Relaxed structures from a DFT study of gaseous NMe3; name: trimethylamine

They can include metastable forms and fragments. An ion may have rearranged or come apart. Learned potentials proposed many of the starting structures.

The cation of the molecule with SMILES CN(C)C (3 C, 9 H and 1 N atoms, charge +1, doublet), relaxed in ωB97X-D3(BJ):
13
pbc="F F F"
C -0.487 1.359 -0.067
N -0.001 0 0.002
C -0.798 -1.08 -0.531
C 1.285 -0.279 0.599
H -1.448 1.419 0.473
H 0.242 2.051 0.37
H -0.678 1.614 -1.124
H -0.964 -1.828 0.264
H -0.231 -1.572 -1.341
H -1.754 -0.701 -0.91
H 1.27 0.07 1.647
H 2.058 0.299 0.063
H 1.505 -1.351 0.556
